Relaxed structures from a DFT study of a neutral Sc atom on Ga's site in clean GaN(0001)-2×2 with Ga adatoms

They can include metastable forms and reference structures, such as a clean host or a free molecule. Learned potentials proposed many of the starting structures, and made any amorphous part.

A slab (B3F9Ga62H9N60Sc), relaxed in r2SCAN+rVV10 with the first 45 atoms held:
144
Lattice="11.0051 0 0 -5.5026 9.5307 0 0 0 27.5" pbc="T T F"
F 0.544 0.077 6
F 2.546 1.078 6
F 7.915 2.021 6
F 6.047 3.254 6
F 8.049 4.255 6
F 2.412 5.198 6
F 0.545 6.431 6
F 2.546 7.432 6
F -3.091 8.375 6
B 1.834 0 6.457
B 7.337 3.177 6.457
B 1.834 6.354 6.457
H 7.337 0 6.987
H -0.917 1.588 6.987
H 4.586 1.588 6.987
H 1.834 3.177 6.987
H -0.917 4.765 6.987
H 4.585 4.765 6.987
H -3.668 6.354 6.987
H -0.917 7.942 6.987
H 4.585 7.942 6.987
N 1.834 0 7.997
N 7.337 0 7.997
N -0.917 1.588 7.997
N 4.586 1.588 7.997
N 1.834 3.177 7.997
N 7.337 3.177 7.997
N -0.917 4.765 7.997
N 4.585 4.765 7.997
N -3.668 6.354 7.997
N 1.834 6.354 7.997
N -0.917 7.942 7.997
N 4.585 7.942 7.997
Ga 3.668 0 8.635
Ga 9.171 0 8.635
Ga 0.917 1.588 8.635
Ga 6.42 1.588 8.635
Ga -1.834 3.177 8.635
Ga 3.668 3.177 8.635
Ga 0.917 4.765 8.635
Ga 6.42 4.765 8.635
Ga -1.834 6.354 8.635
Ga 3.668 6.354 8.635
Ga -4.585 7.942 8.635
Ga 0.917 7.942 8.635
N 3.675 0 10.578
N 9.17 0.001 10.571
N 0.914 1.594 10.576
N 6.417 1.583 10.578
N -1.829 3.176 10.579
N 3.668 3.177 10.57
N 0.915 4.759 10.579
N 6.416 4.77 10.576
N -1.834 6.355 10.571
N 3.675 6.353 10.579
N 0.913 7.948 10.576
N 6.418 7.937 10.579
Ga 1.834 0.003 11.215
Ga -0.913 1.59 11.229
Ga 4.586 1.587 11.229
Ga 1.833 3.174 11.231
Ga 7.334 3.178 11.215
Ga -0.916 4.764 11.227
Ga 4.588 4.765 11.231
Ga 1.833 6.356 11.212
Ga 7.334 6.351 11.229
Ga -0.914 7.945 11.231
Ga 4.586 7.941 11.227
Ga 1.83 9.529 11.231
N 1.834 0.006 13.163
N -0.912 1.587 13.169
N 4.585 1.59 13.167
N 1.835 3.171 13.172
N 7.332 3.18 13.164
N -0.918 4.767 13.166
N 4.59 4.762 13.172
N 7.335 6.349 13.169
N 1.831 6.359 13.16
N -0.913 7.944 13.172
N 4.585 7.944 13.166
N 1.83 9.528 13.172
Ga 3.668 0.003 13.815
Ga 9.169 0.002 13.808
Ga 0.918 1.587 13.834
Ga 6.417 1.59 13.815
Ga 3.67 3.174 13.819
Ga 9.167 3.175 13.803
Ga 0.921 4.766 13.803
Ga 6.42 4.764 13.834
Ga -1.835 6.357 13.808
Ga 3.666 6.351 13.803
Ga -4.582 7.945 13.803
Ga 0.918 7.941 13.834
N 9.167 0.004 15.742
N 9.167 3.173 15.739
N 0.923 4.765 15.739
N 3.666 6.349 15.739
N -1.836 6.359 15.742
N -4.58 7.944 15.739
N 3.67 0.004 15.752
N 0.916 1.589 15.8
N 6.416 1.589 15.752
N 3.67 3.174 15.755
N 6.42 4.766 15.8
N 0.918 7.941 15.8
Ga 7.35 0.029 16.409
Ga 4.586 1.588 16.449
Ga 10.056 1.589 16.405
Ga 7.35 3.149 16.41
Ga 1.851 3.203 16.409
Ga -0.917 4.765 16.384
Ga 4.554 4.764 16.409
Ga 1.85 6.326 16.405
Ga -3.653 6.382 16.405
Ga -0.948 7.945 16.409
Ga 4.586 7.942 16.384
Ga -3.651 9.505 16.41
N 4.585 1.588 18.337
N -0.917 4.765 18.26
N 4.586 7.942 18.259
N 7.352 0.023 18.375
N 10.054 1.589 18.378
N 1.846 3.202 18.375
N 7.352 3.154 18.375
N 4.558 4.767 18.375
N 1.851 6.324 18.379
N -3.651 6.384 18.378
N -0.944 7.941 18.375
N -3.656 9.506 18.375
Ga 0.915 1.589 18.675
Ga 6.421 4.768 18.675
Ga 0.918 7.94 18.675
Ga -1.828 3.199 19.123
Ga 0.895 4.76 19.124
Ga -1.818 6.337 19.122
Ga 3.684 6.371 19.123
Ga 6.397 7.948 19.123
Ga 3.675 9.509 19.122
Ga 3.674 0.01 19.187
Ga 6.408 1.589 19.187
Ga 3.674 3.167 19.186
Ga -0.918 4.765 20.777
Ga 4.585 7.943 20.776
Sc 4.585 1.589 21.14

A slab (B3F9Ga62H9N60Sc), relaxed in r2SCAN+rVV10 with the first 45 atoms held:
144
Lattice="11.0051 0 0 -5.5026 9.5307 0 0 0 27.5" pbc="T T F"
F 0.544 0.077 6
F 2.546 1.078 6
F 7.915 2.021 6
F 6.047 3.254 6
F 8.049 4.255 6
F 2.412 5.198 6
F 0.545 6.431 6
F 2.546 7.432 6
F -3.091 8.375 6
B 1.834 0 6.457
B 7.337 3.177 6.457
B 1.834 6.354 6.457
H 7.337 0 6.987
H -0.917 1.588 6.987
H 4.586 1.588 6.987
H 1.834 3.177 6.987
H -0.917 4.765 6.987
H 4.585 4.765 6.987
H -3.668 6.354 6.987
H -0.917 7.942 6.987
H 4.585 7.942 6.987
N 1.834 0 7.997
N 7.337 0 7.997
N -0.917 1.588 7.997
N 4.586 1.588 7.997
N 1.834 3.177 7.997
N 7.337 3.177 7.997
N -0.917 4.765 7.997
N 4.585 4.765 7.997
N -3.668 6.354 7.997
N 1.834 6.354 7.997
N -0.917 7.942 7.997
N 4.585 7.942 7.997
Ga 3.668 0 8.635
Ga 9.171 0 8.635
Ga 0.917 1.588 8.635
Ga 6.42 1.588 8.635
Ga -1.834 3.177 8.635
Ga 3.668 3.177 8.635
Ga 0.917 4.765 8.635
Ga 6.42 4.765 8.635
Ga -1.834 6.354 8.635
Ga 3.668 6.354 8.635
Ga -4.585 7.942 8.635
Ga 0.917 7.942 8.635
N 3.675 0.002 10.578
N 9.171 0.001 10.57
N 0.915 1.595 10.576
N 6.415 1.583 10.578
N -1.829 3.176 10.578
N 3.668 3.178 10.572
N 0.915 4.758 10.579
N 6.415 4.77 10.576
N -1.835 6.355 10.57
N 3.676 6.352 10.579
N 0.914 7.948 10.575
N 6.418 7.937 10.578
Ga 1.834 0.003 11.214
Ga 7.333 0 11.228
Ga -0.913 1.591 11.228
Ga 4.585 1.589 11.232
Ga 1.833 3.174 11.234
Ga 7.334 3.178 11.214
Ga -0.916 4.763 11.226
Ga 4.589 4.765 11.234
Ga 1.833 6.355 11.21
Ga 7.333 6.351 11.228
Ga -0.915 7.946 11.228
Ga 4.587 7.941 11.226
N 1.834 0.005 13.163
N 7.333 -0.001 13.168
N -0.911 1.589 13.168
N 4.583 1.593 13.173
N 1.835 3.17 13.178
N 7.332 3.179 13.163
N -0.918 4.764 13.165
N 4.591 4.761 13.178
N 7.333 6.349 13.168
N 1.832 6.357 13.156
N -0.915 7.945 13.168
N 4.587 7.943 13.165
Ga 3.667 0.003 13.815
Ga 9.17 0.002 13.802
Ga 0.917 1.582 13.836
Ga 6.418 1.591 13.815
Ga 3.668 3.177 13.829
Ga 9.166 3.174 13.806
Ga 0.919 4.768 13.803
Ga 6.425 4.762 13.836
Ga -1.836 6.356 13.802
Ga 3.665 6.353 13.803
Ga -4.58 7.945 13.806
Ga 0.918 7.94 13.824
N 9.17 0.004 15.731
N 9.162 3.17 15.744
N 0.917 4.769 15.74
N -1.837 6.357 15.731
N 3.665 6.355 15.74
N -4.575 7.947 15.744
N 3.671 0.003 15.753
N 0.913 1.578 15.802
N 6.416 1.588 15.753
N 3.664 3.184 15.774
N 6.43 4.764 15.802
N 0.919 7.94 15.78
Ga 7.352 0.018 16.397
Ga 4.588 1.585 16.439
Ga 10.051 1.585 16.404
Ga 7.347 3.141 16.428
Ga 1.826 3.199 16.404
Ga -0.923 4.766 16.383
Ga 4.57 4.783 16.404
Ga 1.845 6.334 16.407
Ga -3.647 6.385 16.404
Ga -0.94 7.938 16.397
Ga 4.588 7.948 16.383
Ga -3.643 9.503 16.429
N 7.358 0.014 18.349
N 4.566 1.624 18.331
N -0.943 4.77 18.258
N -0.94 7.931 18.348
N 4.595 7.967 18.258
N 10.032 1.581 18.375
N 7.34 3.135 18.406
N 1.749 3.193 18.366
N 4.614 4.847 18.366
N 1.845 6.335 18.377
N -3.634 6.398 18.375
N -3.633 9.507 18.406
Ga 0.881 1.558 18.696
Ga 6.465 4.782 18.696
Ga 0.91 7.956 18.72
Ga -1.827 3.192 19.132
Ga 0.85 4.789 19.128
Ga -1.812 6.349 19.121
Ga 3.682 6.424 19.128
Ga 6.403 7.944 19.133
Ga 3.662 9.509 19.121
Ga 6.403 1.535 19.207
Sc 3.637 3.231 19.189
Ga -1.779 9.519 19.207
Ga -0.957 4.77 20.794
Ga 4.6 7.979 20.794
Ga 4.667 1.445 20.967

A slab (B3F9Ga62H9N60Sc), relaxed in r2SCAN+rVV10 with the first 45 atoms held:
144
Lattice="11.0051 0 0 -5.5026 9.5307 0 0 0 27.5" pbc="T T F"
F 0.544 0.077 6
F 2.546 1.078 6
F 7.915 2.021 6
F 6.047 3.254 6
F 8.049 4.255 6
F 2.412 5.198 6
F 0.545 6.431 6
F 2.546 7.432 6
F -3.091 8.375 6
B 1.834 0 6.457
B 7.337 3.177 6.457
B 1.834 6.354 6.457
H 7.337 0 6.987
H -0.917 1.588 6.987
H 4.586 1.588 6.987
H 1.834 3.177 6.987
H -0.917 4.765 6.987
H 4.585 4.765 6.987
H -3.668 6.354 6.987
H -0.917 7.942 6.987
H 4.585 7.942 6.987
N 1.834 0 7.997
N 7.337 0 7.997
N -0.917 1.588 7.997
N 4.586 1.588 7.997
N 1.834 3.177 7.997
N 7.337 3.177 7.997
N -0.917 4.765 7.997
N 4.585 4.765 7.997
N -3.668 6.354 7.997
N 1.834 6.354 7.997
N -0.917 7.942 7.997
N 4.585 7.942 7.997
Ga 3.668 0 8.635
Ga 9.171 0 8.635
Ga 0.917 1.588 8.635
Ga 6.42 1.588 8.635
Ga -1.834 3.177 8.635
Ga 3.668 3.177 8.635
Ga 0.917 4.765 8.635
Ga 6.42 4.765 8.635
Ga -1.834 6.354 8.635
Ga 3.668 6.354 8.635
Ga -4.585 7.942 8.635
Ga 0.917 7.942 8.635
N 3.676 0 10.578
N 9.17 0 10.57
N 0.914 1.594 10.573
N 6.417 1.583 10.58
N -1.829 3.178 10.578
N 3.669 3.178 10.57
N 0.914 4.761 10.578
N 6.416 4.771 10.576
N -1.835 6.355 10.572
N 3.674 6.353 10.58
N 0.914 7.948 10.576
N 6.417 7.935 10.578
Ga 1.833 0.002 11.21
Ga -0.915 1.59 11.226
Ga 4.586 1.587 11.23
Ga 1.832 3.175 11.226
Ga 7.336 3.18 11.214
Ga -0.916 4.764 11.23
Ga 4.589 4.766 11.231
Ga 1.832 6.356 11.214
Ga 7.333 6.351 11.231
Ga -0.914 7.944 11.231
Ga 4.587 7.942 11.23
Ga 1.832 9.528 11.231
N 1.832 0.004 13.154
N -0.914 1.587 13.163
N 4.583 1.59 13.171
N 1.833 3.173 13.163
N 7.334 3.183 13.164
N -0.917 4.765 13.171
N 4.591 4.764 13.173
N 7.334 6.349 13.173
N 1.831 6.359 13.164
N -0.912 7.942 13.173
N 4.586 7.945 13.171
N 1.833 9.525 13.173
Ga 9.172 0.007 13.814
Ga 0.918 1.587 13.825
Ga 6.422 1.59 13.804
Ga 3.662 3.18 13.813
Ga 9.17 3.17 13.808
Ga 0.923 4.763 13.809
Ga 6.42 4.764 13.838
Ga -1.835 6.355 13.809
Ga 3.666 6.353 13.804
Ga -4.579 7.948 13.809
Ga 0.918 7.941 13.837
Ga -1.842 9.528 13.809
N 9.172 0.012 15.748
N 6.424 1.589 15.743
N 3.658 3.183 15.748
N 9.171 3.165 15.745
N 0.927 4.759 15.745
N -1.836 6.358 15.746
N 3.666 6.35 15.743
N -4.575 7.949 15.745
N -1.845 9.525 15.745
N 0.917 1.588 15.769
N 6.42 4.765 15.809
N 0.917 7.942 15.809
Ga 1.832 0.004 16.437
Ga 7.356 0.03 16.407
Ga -0.912 1.589 16.437
Ga 4.579 1.588 16.372
Ga 7.356 3.147 16.408
Ga 1.831 3.173 16.437
Ga -0.914 4.76 16.372
Ga 4.55 4.764 16.407
Ga 1.85 6.322 16.408
Ga -3.653 6.386 16.408
Ga -0.952 7.945 16.408
Ga 4.589 7.948 16.372
N 4.581 1.588 18.249
N -0.915 4.761 18.249
N 4.588 7.946 18.249
N 7.338 0.03 18.39
N 10.065 1.589 18.368
N 7.338 3.148 18.39
N 1.846 3.198 18.368
N 4.56 4.779 18.39
N 1.859 6.338 18.39
N -3.644 6.37 18.39
N -0.943 7.929 18.39
N -3.657 9.511 18.369
Ga 6.42 4.766 18.698
Ga 0.917 7.943 18.698
Ga 3.669 0.01 19.096
Ga 6.366 1.589 19.124
Ga -1.825 3.182 19.095
Ga 3.669 3.167 19.093
Ga 0.909 4.761 19.096
Ga -1.807 6.307 19.123
Ga 3.696 6.4 19.124
Ga 6.411 7.948 19.096
Ga 3.677 9.526 19.094
Sc 0.917 1.589 19.278
Ga 4.522 1.589 20.77
Ga -0.886 4.711 20.77
Ga 4.616 7.997 20.77

A slab (B3F9Ga62H9N60Sc), relaxed in r2SCAN+rVV10 with the first 45 atoms held:
144
Lattice="11.0051 0 0 -5.5026 9.5307 0 0 0 27.5" pbc="T T F"
F 0.544 0.077 6
F 2.546 1.078 6
F 7.915 2.021 6
F 6.047 3.254 6
F 8.049 4.255 6
F 2.412 5.198 6
F 0.545 6.431 6
F 2.546 7.432 6
F -3.091 8.375 6
B 1.834 0 6.457
B 7.337 3.177 6.457
B 1.834 6.354 6.457
H 7.337 0 6.987
H -0.917 1.588 6.987
H 4.586 1.588 6.987
H 1.834 3.177 6.987
H -0.917 4.765 6.987
H 4.585 4.765 6.987
H -3.668 6.354 6.987
H -0.917 7.942 6.987
H 4.585 7.942 6.987
N 1.834 0 7.997
N 7.337 0 7.997
N -0.917 1.588 7.997
N 4.586 1.588 7.997
N 1.834 3.177 7.997
N 7.337 3.177 7.997
N -0.917 4.765 7.997
N 4.585 4.765 7.997
N -3.668 6.354 7.997
N 1.834 6.354 7.997
N -0.917 7.942 7.997
N 4.585 7.942 7.997
Ga 3.668 0 8.635
Ga 9.171 0 8.635
Ga 0.917 1.588 8.635
Ga 6.42 1.588 8.635
Ga -1.834 3.177 8.635
Ga 3.668 3.177 8.635
Ga 0.917 4.765 8.635
Ga 6.42 4.765 8.635
Ga -1.834 6.354 8.635
Ga 3.668 6.354 8.635
Ga -4.585 7.942 8.635
Ga 0.917 7.942 8.635
N 3.676 0.002 10.584
N 9.172 0.001 10.569
N 0.912 1.594 10.573
N 6.415 1.583 10.584
N -1.827 3.176 10.577
N 3.669 3.176 10.576
N 0.915 4.761 10.577
N 6.417 4.772 10.573
N -1.836 6.354 10.569
N 3.674 6.354 10.577
N 0.914 7.947 10.573
N 6.417 7.935 10.577
Ga 1.829 0.002 11.21
Ga -0.914 1.59 11.231
Ga 4.586 1.587 11.248
Ga 1.828 3.174 11.227
Ga 7.337 3.182 11.21
Ga -0.916 4.764 11.227
Ga 4.59 4.77 11.227
Ga 1.833 6.356 11.214
Ga 7.334 6.351 11.231
Ga -0.912 7.941 11.227
Ga 4.586 7.941 11.227
Ga 1.833 9.525 11.227
N 1.82 0.004 13.156
N -0.912 1.588 13.172
N 4.585 1.59 13.208
N 1.822 3.173 13.165
N 7.34 3.191 13.156
N -0.918 4.767 13.164
N 4.595 4.774 13.165
N 7.335 6.349 13.172
N 1.831 6.359 13.163
N -0.908 7.931 13.165
N 4.585 7.944 13.164
N 1.839 9.517 13.165
Ga 9.175 0 13.813
Ga 0.918 1.587 13.839
Ga 6.455 1.59 13.8
Ga -1.832 3.177 13.808
Ga 3.651 3.207 13.805
Ga 0.916 4.77 13.808
Ga 6.42 4.764 13.839
Ga -1.836 6.351 13.813
Ga 3.665 6.358 13.808
Ga 0.918 7.941 13.838
Ga 6.418 7.941 13.808
Ga -1.853 9.501 13.8
N 6.551 1.589 15.72
N -1.812 3.179 15.743
N 3.603 3.29 15.724
N 0.904 4.786 15.743
N -1.845 6.333 15.746
N 3.657 6.375 15.743
N 6.407 7.923 15.743
N -1.9 9.418 15.72
N 3.691 9.53 15.746
N 0.923 1.589 15.81
N 6.416 4.76 15.81
N 0.914 7.948 15.811
Ga 7.388 0.017 16.419
Sc 4.586 1.588 16.364
Ga 10.063 1.589 16.414
Ga 1.822 3.23 16.42
Ga 7.388 3.161 16.42
Ga -0.917 4.765 16.399
Ga 4.546 4.802 16.419
Ga 1.847 6.332 16.414
Ga -3.656 6.376 16.414
Ga -0.957 7.907 16.419
Ga 4.585 7.942 16.399
Ga -3.68 9.478 16.42
N 4.585 1.589 18.335
N -0.917 4.765 18.27
N 4.585 7.942 18.27
N 7.356 0.025 18.397
N 10.059 1.589 18.388
N 1.845 3.207 18.397
N 7.357 3.153 18.397
N 4.555 4.771 18.397
N 1.848 6.329 18.388
N -3.654 6.379 18.388
N -0.948 7.938 18.397
N -3.658 9.502 18.397
Ga 0.917 1.589 18.704
Ga 6.419 4.766 18.704
Ga 0.917 7.943 18.704
Ga -1.814 3.2 19.149
Ga 0.887 4.772 19.149
Ga -1.825 6.325 19.148
Ga 3.678 6.383 19.149
Ga 6.39 7.937 19.15
Ga 3.689 9.509 19.148
Ga 3.671 0.005 19.172
Ga 6.415 1.589 19.173
Ga 3.671 3.173 19.172
Ga 4.585 1.589 20.814
Ga -0.918 4.765 20.805
Ga 4.585 7.943 20.805

A slab (B3F9Ga62H9N60Sc), relaxed in r2SCAN+rVV10 with the first 45 atoms held:
144
Lattice="11.0051 0 0 -5.5026 9.5307 0 0 0 27.5" pbc="T T F"
F 0.544 0.077 6
F 2.546 1.078 6
F 7.915 2.021 6
F 6.047 3.254 6
F 8.049 4.255 6
F 2.412 5.198 6
F 0.545 6.431 6
F 2.546 7.432 6
F -3.091 8.375 6
B 1.834 0 6.457
B 7.337 3.177 6.457
B 1.834 6.354 6.457
H 7.337 0 6.987
H -0.917 1.588 6.987
H 4.586 1.588 6.987
H 1.834 3.177 6.987
H -0.917 4.765 6.987
H 4.585 4.765 6.987
H -3.668 6.354 6.987
H -0.917 7.942 6.987
H 4.585 7.942 6.987
N 1.834 0 7.997
N 7.337 0 7.997
N -0.917 1.588 7.997
N 4.586 1.588 7.997
N 1.834 3.177 7.997
N 7.337 3.177 7.997
N -0.917 4.765 7.997
N 4.585 4.765 7.997
N -3.668 6.354 7.997
N 1.834 6.354 7.997
N -0.917 7.942 7.997
N 4.585 7.942 7.997
Ga 3.668 0 8.635
Ga 9.171 0 8.635
Ga 0.917 1.588 8.635
Ga 6.42 1.588 8.635
Ga -1.834 3.177 8.635
Ga 3.668 3.177 8.635
Ga 0.917 4.765 8.635
Ga 6.42 4.765 8.635
Ga -1.834 6.354 8.635
Ga 3.668 6.354 8.635
Ga -4.585 7.942 8.635
Ga 0.917 7.942 8.635
N 9.171 0 10.57
N 0.914 1.595 10.578
N 6.419 1.583 10.578
N -1.829 3.175 10.577
N 3.667 3.177 10.574
N 0.915 4.759 10.582
N 6.418 4.77 10.574
N -1.835 6.355 10.57
N 3.676 6.355 10.576
N 0.912 7.949 10.574
N 6.417 7.936 10.579
N -1.828 9.529 10.577
Ga 1.833 0.001 11.213
Ga -0.915 1.59 11.23
Ga 4.588 1.584 11.226
Ga 1.831 3.174 11.241
Ga 7.336 3.179 11.215
Ga -0.92 4.764 11.225
Ga 4.591 4.769 11.225
Ga 1.834 6.359 11.209
Ga 7.334 6.352 11.23
Ga -0.914 7.943 11.231
Ga 4.587 7.942 11.23
Ga 1.832 9.528 11.23
N 1.832 0.001 13.161
N -0.916 1.586 13.169
N 4.59 1.581 13.163
N 1.833 3.173 13.194
N 7.334 3.181 13.164
N -0.927 4.767 13.163
N 4.596 4.771 13.163
N 7.334 6.349 13.169
N 1.835 6.367 13.154
N -0.913 7.941 13.173
N 4.585 7.944 13.17
N 1.833 9.525 13.17
Ga 9.168 0 13.814
Ga 0.909 1.572 13.838
Ga 6.425 1.588 13.808
Ga 3.69 3.179 13.801
Ga 9.169 3.173 13.811
Ga 0.909 4.787 13.796
Ga 6.423 4.764 13.835
Ga -1.839 6.357 13.813
Ga 3.665 6.351 13.806
Ga -4.583 7.942 13.809
Ga 0.917 7.943 13.835
Ga -1.839 9.529 13.811
N 6.444 1.581 15.745
N 3.763 3.18 15.719
N 0.873 4.85 15.715
N 3.662 6.343 15.746
N -1.853 6.371 15.747
N 6.419 7.927 15.745
N 3.655 9.522 15.748
N 0.877 1.518 15.796
N 9.173 3.168 15.75
N 6.438 4.767 15.802
N 0.91 7.959 15.803
N -1.844 9.528 15.75
Ga 7.352 0.021 16.418
Ga 4.612 1.579 16.394
Ga 10.043 1.568 16.428
Ga 7.356 3.147 16.414
Ga -0.938 4.784 16.394
Ga 4.584 4.771 16.412
Ga -3.659 6.378 16.418
Ga 1.839 6.355 16.412
Ga -0.952 7.945 16.414
Ga 4.583 7.937 16.391
Ga -3.664 9.48 16.428
Sc 1.853 3.211 16.474
N 4.572 1.581 18.27
N -0.915 4.749 18.27
N 4.578 7.929 18.263
N 7.346 0.008 18.386
N 10.045 1.572 18.403
N 7.347 3.14 18.388
N 4.548 4.749 18.394
N 1.839 6.312 18.394
N -3.666 6.365 18.386
N -0.954 7.933 18.388
N -3.661 9.485 18.403
N 1.828 3.166 18.582
Ga 6.413 4.751 18.711
Ga 0.908 7.929 18.711
Ga 0.895 1.55 18.793
Ga 3.679 0.016 19.142
Ga 6.397 1.572 19.138
Ga -1.825 3.194 19.142
Ga -1.837 6.326 19.137
Ga 3.675 6.365 19.138
Ga 6.383 7.921 19.146
Ga 3.669 9.488 19.145
Ga 3.701 3.139 19.214
Ga 0.869 4.774 19.215
Ga 4.629 1.546 20.814
Ga -0.976 4.781 20.813
Ga 4.576 7.926 20.798

A slab (B3F9Ga62H9N60Sc), relaxed in r2SCAN+rVV10 with the first 45 atoms held:
144
Lattice="11.0051 0 0 -5.5026 9.5307 0 0 0 27.5" pbc="T T F"
F 0.544 0.077 6
F 2.546 1.078 6
F 7.915 2.021 6
F 6.047 3.254 6
F 8.049 4.255 6
F 2.412 5.198 6
F 0.545 6.431 6
F 2.546 7.432 6
F -3.091 8.375 6
B 1.834 0 6.457
B 7.337 3.177 6.457
B 1.834 6.354 6.457
H 7.337 0 6.987
H -0.917 1.588 6.987
H 4.586 1.588 6.987
H 1.834 3.177 6.987
H -0.917 4.765 6.987
H 4.585 4.765 6.987
H -3.668 6.354 6.987
H -0.917 7.942 6.987
H 4.585 7.942 6.987
N 1.834 0 7.997
N 7.337 0 7.997
N -0.917 1.588 7.997
N 4.586 1.588 7.997
N 1.834 3.177 7.997
N 7.337 3.177 7.997
N -0.917 4.765 7.997
N 4.585 4.765 7.997
N -3.668 6.354 7.997
N 1.834 6.354 7.997
N -0.917 7.942 7.997
N 4.585 7.942 7.997
Ga 3.668 0 8.635
Ga 9.171 0 8.635
Ga 0.917 1.588 8.635
Ga 6.42 1.588 8.635
Ga -1.834 3.177 8.635
Ga 3.668 3.177 8.635
Ga 0.917 4.765 8.635
Ga 6.42 4.765 8.635
Ga -1.834 6.354 8.635
Ga 3.668 6.354 8.635
Ga -4.585 7.942 8.635
Ga 0.917 7.942 8.635
N 9.171 0.001 10.57
N 0.907 1.586 10.57
N 6.428 1.581 10.574
N -1.828 3.177 10.581
N 3.668 3.178 10.594
N 0.908 4.768 10.574
N 6.427 4.773 10.571
N -1.835 6.354 10.57
N 3.671 6.363 10.574
N 0.913 7.948 10.577
N 6.417 7.936 10.581
N -1.832 9.52 10.574
Ga 1.832 0.002 11.218
Ga 4.601 1.562 11.216
Ga 10.086 1.588 11.234
Ga 1.802 3.174 11.218
Ga 7.336 3.18 11.217
Ga -0.921 4.766 11.233
Ga 4.603 4.792 11.218
Ga -3.667 6.355 11.234
Ga 1.833 6.357 11.218
Ga -0.912 7.938 11.234
Ga 4.588 7.946 11.233
Ga 1.835 9.524 11.234
N 4.643 1.489 13.14
N 1.718 3.172 13.144
N 4.648 4.864 13.144
N 1.833 0.011 13.169
N 10.07 1.583 13.175
N 7.328 3.183 13.17
N -0.94 4.772 13.174
N -3.655 6.366 13.175
N 1.834 6.355 13.17
N -0.905 7.919 13.175
N 4.592 7.966 13.174
N 1.848 9.508 13.175
Ga 9.169 0.003 13.825
Ga 0.885 1.579 13.844
Ga 6.447 1.567 13.813
Sc 3.668 3.178 13.785
Ga 9.163 3.175 13.814
Ga 0.888 4.776 13.815
Ga 6.444 4.788 13.844
Ga -1.836 6.356 13.825
Ga 3.673 6.384 13.815
Ga -4.58 7.948 13.815
Ga 0.92 7.937 13.844
Ga -1.829 9.496 13.813
N 9.167 0.007 15.76
N 0.913 1.59 15.815
N 6.426 1.588 15.754
N 3.662 3.188 15.836
N 9.165 3.173 15.753
N 0.919 4.768 15.756
N 6.42 4.769 15.816
N -1.838 6.361 15.76
N 3.666 6.354 15.756
N -4.58 7.945 15.753
N 0.917 7.943 15.814
N -1.837 9.525 15.754
Ga 7.351 0.026 16.429
Ga 4.589 1.582 16.421
Ga 10.055 1.591 16.429
Ga 7.349 3.152 16.426
Ga -0.921 4.766 16.405
Ga 1.849 6.328 16.426
Ga -3.654 6.384 16.429
Ga -0.947 7.942 16.429
Ga 4.587 7.946 16.405
Ga -3.654 9.507 16.426
Ga 1.837 3.206 16.451
Ga 4.559 4.778 16.451
N 4.591 1.579 18.289
N -0.918 4.765 18.274
N 4.586 7.943 18.274
N 7.352 0.024 18.401
N 10.057 1.589 18.4
N 1.84 3.2 18.423
N 7.35 3.15 18.4
N 4.562 4.772 18.423
N 1.85 6.326 18.4
N -3.654 6.381 18.4
N -0.945 7.941 18.401
N -3.652 9.506 18.4
Ga 0.913 1.584 18.727
Ga 6.426 4.766 18.727
Ga 0.918 7.94 18.717
Ga 3.682 0.018 19.162
Ga 6.397 1.586 19.162
Ga -1.821 3.201 19.151
Ga 3.684 3.151 19.154
Ga 0.886 4.769 19.163
Ga -1.821 6.331 19.152
Ga 3.681 6.383 19.162
Ga 6.392 7.944 19.152
Ga 3.682 9.509 19.152
Ga 4.586 1.587 20.814
Ga -0.927 4.768 20.809
Ga 4.587 7.952 20.809
